Relaxed surfaces of RuO2 (P42/mnm)

Miller indices refer to the conventional cell with roughly a = 4.5 Å, c = 3.1 Å. A slab's termination, or an adsorbate's site, needn't be the most stable one. Unless it was free, the lattice is the bulk crystal's, which may come from another functional.

A (110) slab with S added as an adsorbate (24 O, 12 Ru and 1 S atoms, net moment 1.9 μB), relaxed in r2SCAN with the first 22 atoms held:
37
Lattice="6.2212 0 0 0 6.3596 0 0 0 23.2663" pbc="T T F"
O 0 0 6
O 3.111 0 6
Ru 1.555 0 7.111
Ru 4.666 0 7.111
O 1.555 1.966 7.123
O 4.666 1.966 7.123
O 1.555 4.394 7.123
O 4.666 4.394 7.123
Ru 0 3.18 7.302
Ru 3.111 3.18 7.302
O 0 0 8.44
O 3.111 0 8.44
O 0 3.18 9.151
O 3.111 3.18 9.151
Ru 0 0 10.383
Ru 3.111 0 10.383
O 1.555 1.24 10.383
O 4.666 1.24 10.383
Ru 1.555 3.18 10.383
Ru 4.666 3.18 10.383
O 1.555 5.119 10.383
O 4.666 5.119 10.383
O 0 3.24 11.637
O 3.111 3.241 11.593
O 3.111 6.208 12.337
O 0 6.286 12.309
O 1.613 1.892 13.415
O 4.608 1.892 13.415
Ru 3.111 3.14 13.435
Ru 0 3.088 13.629
Ru 1.571 6.325 13.598
Ru 4.65 6.325 13.598
O 1.535 4.351 13.797
O 4.686 4.351 13.797
O 3.111 0.042 14.707
O 0 0.394 14.938
S 0 1.915 15.627

A (110) slab (24 O and 12 Ru atoms, net moment 3 μB), relaxed in r2SCAN with the first 22 atoms held:
36
Lattice="6.2212 0 0 0 6.3596 0 0 0 23.2663" pbc="T T F"
O 0 0 6
O 3.111 0 6
Ru 1.555 0 7.111
Ru 4.666 0 7.111
O 1.555 1.966 7.123
O 4.666 1.966 7.123
O 1.555 4.394 7.123
O 4.666 4.394 7.123
Ru 0 3.18 7.302
Ru 3.111 3.18 7.302
O 0 0 8.44
O 3.111 0 8.44
O 0 3.18 9.151
O 3.111 3.18 9.151
Ru 0 0 10.383
Ru 3.111 0 10.383
O 1.555 1.24 10.383
O 4.666 1.24 10.383
Ru 1.555 3.18 10.383
Ru 4.666 3.18 10.383
O 1.555 5.119 10.383
O 4.666 5.119 10.383
O 0 3.179 11.618
O 3.111 3.18 11.617
O 0 0 12.327
O 3.111 0.001 12.327
Ru 0 3.18 13.466
Ru 3.111 3.18 13.466
O 1.555 1.966 13.645
O 4.666 1.966 13.645
O 1.555 4.395 13.647
O 4.666 4.395 13.647
Ru 1.555 0.001 13.656
Ru 4.666 0.001 13.656
O 0 0.001 14.769
O 3.111 0.002 14.769
